Relaxed surfaces of PtGaSi (R-3m)

Miller indices refer to the conventional cell with roughly a = 4.1 Å, c = 20.3 Å. A slab's termination, or an adsorbate's site, needn't be the most stable one. Unless it was free, the lattice is the bulk crystal's, which may come from another functional.

A (01-12) slab (10 Ga, 10 Pt and 10 Si atoms), relaxed in r2SCAN:
30
Lattice="4.0956 0 0 0 7.2663 0 0 0 29.2875" pbc="T T F"
Ga 0 2.694 7.025
Si 2.048 6.24 7.323
Pt 2.048 1.42 7.802
Pt 0 5.037 8.084
Ga 0 0.229 8.709
Si 2.048 3.79 8.77
Ga 2.048 1.447 10.352
Si 0 5.054 10.524
Pt 0 0.221 11.261
Pt 2.048 3.805 11.329
Si 0 2.575 12.101
Ga 2.048 6.243 12.102
Ga 0 0.246 13.806
Si 2.048 3.899 13.844
Pt 0 2.649 14.644
Pt 2.048 6.282 14.644
Si 2.048 1.4 15.443
Ga 0 5.053 15.481
Si 0 2.723 17.187
Ga 2.048 6.322 17.186
Pt 2.048 1.494 17.958
Pt 0 5.077 18.026
Si 0 0.244 18.764
Ga 2.048 3.852 18.936
Si 2.048 1.509 20.517
Ga 0 5.069 20.579
Pt 0 0.261 21.204
Pt 2.048 3.879 21.486
Si 2.048 6.325 21.964
Ga 0 2.604 22.263

A (0001) slab (4 Ga, 4 Pt and 4 Si atoms), relaxed in r2SCAN with the first 6 atoms held:
12
Lattice="4.0956 0 0 -2.0478 3.5469 0 0 0 26.3369" pbc="T T F"
Si 2.048 1.182 10.529
Pt 0 2.365 11.442
Si 0 0 12.356
Ga 0 2.365 13.981
Pt 0 0 14.878
Ga 2.048 1.182 15.775
Ga 0 0 7.049
Pt 2.048 1.182 8.029
Ga 0 2.365 8.899
Si 0 0 17.405
Pt 2.048 1.182 18.303
Si 0 2.365 18.968

A (01-15) slab (10 Ga, 10 Pt and 10 Si atoms), relaxed in r2SCAN with the first 12 atoms held:
30
Lattice="4.0956 0 0 2.0478 9.0639 0 0 0 26.9307" pbc="T T F"
Si 2.048 5.711 11.154
Pt 4.096 4.248 11.454
Si 2.048 2.784 11.755
Ga 2.048 0.01 12.487
Pt 2.048 7.623 12.799
Ga 4.096 6.172 13.11
Si 4.096 3.398 13.843
Pt 2.048 1.934 14.143
Si 4.096 0.471 14.443
Ga 2.048 6.761 15.176
Pt 4.096 5.31 15.487
Ga 2.048 3.859 15.799
Ga 2.054 4.925 7.025
Pt 4.102 3.504 7.431
Ga 2.053 2.042 7.692
Si 4.095 7.933 8.691
Pt 2.047 6.638 8.89
Si 4.096 5.215 9.129
Ga 4.095 2.38 9.705
Pt 2.049 0.932 10.016
Ga 2.049 8.618 10.491
Si 2.056 1.094 16.558
Pt 2.056 8.753 16.721
Si 4.103 7.331 17.022
Ga 4.109 4.231 17.831
Pt 2.062 2.83 18.288
Ga 4.111 1.343 18.867
Si 2.066 7.748 19.06
Pt 4.114 6.386 19.2
Si 2.064 5.028 19.475

A (01-18) slab (10 Ga, 10 Pt and 10 Si atoms), relaxed in r2SCAN with the first 6 atoms held:
30
Lattice="4.0956 0 0 0 11.6906 0 0 0 22.6472" pbc="T T F"
Si 0 1.8 11.279
Pt 2.048 3.293 11.324
Ga 0 7.655 11.293
Pt 2.048 9.139 11.324
Si 0 4.787 11.368
Ga 0 10.622 11.354
Ga 0 5.192 6.741
Ga 0 2.255 7.226
Pt 2.048 3.7 7.158
Si 0 7.633 7.261
Pt 2.048 8.988 7.384
Si 0 10.311 7.437
Pt 0 0.451 9.078
Ga 2.048 1.945 9.121
Si 2.048 4.763 9.259
Pt 0 6.132 9.346
Si 2.048 7.591 9.325
Ga 2.048 10.675 9.295
Pt 0 0.455 13.301
Si 2.048 10.686 13.322
Si 2.048 1.824 13.388
Ga 2.048 7.603 13.353
Ga 2.048 4.641 13.527
Pt 0 6.136 13.569
Si 0 7.967 15.21
Pt 2.048 9.289 15.263
Ga 0 4.332 15.421
Si 0 10.644 15.386
Pt 2.048 2.886 15.489
Ga 0 1.394 15.906
